Crystal record: V6Mo (C2/m)

The starting structure is a guess, made by putting other elements into another crystal's structure, and relaxing or resizing it with learned potentials.

How was it computed?
Our DFT code relaxed the cell in r2SCAN, with our DFT code's soft PAW datasets, plane waves to 500 eV, Gaussian smearing of 0.1 eV. That geometry also served for the hybrid HSE06 (our DFT code). A copy was also relaxed with PBEsol (our DFT code) and the machine-learned potential PET-MAD-S 1.6.

Computing times, on virtual CPUs of a shared AMD EPYC server
Method | k-points | One run
r2SCAN (our DFT code) | 10×10×8 | 2.3 min on 1 CPU
r2SCAN (VASP) | 10×10×8 | not given
PBEsol (our DFT code) | 10×10×8 | 82 s on 1 CPU
v2-sregTM (VASP) | 10×10×8 | not given
r2SCAN+SOC (our DFT code) | 10×10×8 | 1.7 min on 6 CPUs
HSE06 (our DFT code) | 10×10×8 | 73 s on 12 CPUs
PET-MAD-S 1.6 | n/a | under 1 s on 1 CPU
One run is the wall time to compute the 7-atom cell from scratch, at fixed geometry with those k-points, plus any analysis of its bands, orbitals and charges, which differs between methods.

HSE06 tends to make a metal's bands too wide and its moments too large, so a GGA is often nearer to measurement. The density of states is a broadened average over interpolated bands, and can be 20% or more from the value at the Fermi level itself.

Where are the atoms?
data_V6Mo
_symmetry_space_group_name_H-M 'C2/m'
_symmetry_Int_Tables_number 12
_cell_length_a 8.988
_cell_length_b 4.235
_cell_length_c 5.024
_cell_angle_alpha 90
_cell_angle_beta 96.49
_cell_angle_gamma 90
loop_
_atom_site_label
_atom_site_fract_x
_atom_site_fract_y
_atom_site_fract_z
V1 0.1437 0 0.5792
V2 0.2799 0 0.1464
V3 0.5717 0 0.2897
Mo1 0 0 0

What is known of its stability?
At 0 K, PBEsol finds no imaginary vibration at the zone centre.

What does the calculation predict?
Property | r2SCAN | HSE06 | PBEsol | PET-MAD-S 1.6
Formation energy (eV/atom) | −0.052 | n/a | −0.049 | −0.070
Volume per atom (Å³) | 13.57 | n/a | 13.26 | 13.81
Bulk modulus (GPa) | n/a | n/a | 208 | 144
Density of states at E_F (states/eV per atom) | 1.41 | 1.08 | 1.47 | n/a
Shear modulus (GPa) | n/a | n/a | 45 | 38
Debye temperature from elasticity (K) | n/a | n/a | 357 | 330

It has no band gap in r2SCAN, and the states at the Fermi level are mainly V d. It has none in HSE06 either.